Relaxed crystal structures

ScPd2Sn2 (Pmmn), relaxed in r2SCAN:
{"group": "Pmmn", "origin": 2, "cell": {"a": 4.6, "b": 4.686, "c": 9.406}, "sites": [["Sc", "2a", 0.25, 0.25, 0.1736], ["Pd", "2b", 0.25, 0.75, 0.3307], ["Pd", "2b", 0.25, 0.75, 0.9914], ["Sn", "2a", 0.25, 0.25, 0.5023], ["Sn", "2a", 0.25, 0.25, 0.8334]]}

BaPtAuSn2 (P4/nmm), relaxed in r2SCAN:
{"group": "P4/nmm", "origin": 2, "cell": {"a": 4.823, "c": 10.806}, "sites": [["Ba", "2c", 0.25, 0.25, 0.2468], ["Pt", "2c", 0.25, 0.25, 0.6168], ["Au", "2a", 0.75, 0.25, 0], ["Sn", "2b", 0.75, 0.25, 0.5], ["Sn", "2c", 0.25, 0.25, 0.8653]]}

BaPd2SnSb (P21/m), relaxed in r2SCAN:
{"group": "P2_1/m", "cell": {"a": 4.73, "b": 4.713, "c": 10.936, "beta": 90.69}, "sites": [["Ba", "2e", 0.2449, 0.25, 0.243], ["Pd", "2e", 0.2538, 0.25, 0.6275], ["Pd", "2e", 0.7823, 0.25, 0.0008], ["Sn", "2e", 0.7507, 0.25, 0.5001], ["Sb", "2e", 0.2695, 0.25, 0.8777]]}

SmNi2Sn2 (P4/nmm), relaxed in r2SCAN:
{"group": "P4/nmm", "origin": 2, "cell": {"a": 4.387, "c": 10.087}, "sites": [["Sm", "2c", 0.25, 0.25, 0.2376], ["Ni", "2a", 0.75, 0.25, 0], ["Ni", "2c", 0.25, 0.25, 0.6278], ["Sn", "2b", 0.75, 0.25, 0.5], ["Sn", "2c", 0.25, 0.25, 0.8742]]}

SmNi2Sn2 (P21/m), relaxed in r2SCAN:
{"group": "P2_1/m", "cell": {"a": 4.42, "b": 4.375, "c": 10.048, "beta": 91.74}, "sites": [["Sm", "2e", 0.2338, 0.25, 0.238], ["Ni", "2e", 0.2595, 0.25, 0.6286], ["Ni", "2e", 0.8013, 0.25, 0.0004], ["Sn", "2e", 0.7509, 0.25, 0.5008], ["Sn", "2e", 0.2853, 0.25, 0.8769]]}

BaPt2SnSb (P21/m), relaxed in r2SCAN:
{"group": "P2_1/m", "cell": {"a": 4.775, "b": 4.713, "c": 10.746, "beta": 91.37}, "sites": [["Ba", "2e", 0.2416, 0.25, 0.2453], ["Pt", "2e", 0.2582, 0.25, 0.6248], ["Pt", "2e", 0.806, 0.25, 0.0028], ["Sn", "2e", 0.752, 0.25, 0.5003], ["Sb", "2e", 0.2891, 0.25, 0.8793]]}

Pt2InSn2 (P63/mmc), relaxed in r2SCAN:
{"group": "P6_3/mmc", "cell": {"a": 4.343, "c": 13.154}, "sites": [["Pt", "4f", "1/3", "2/3", 0.1432], ["In", "2b", 0, 0, 0.25], ["Sn", "4f", "1/3", "2/3", 0.5712]]}
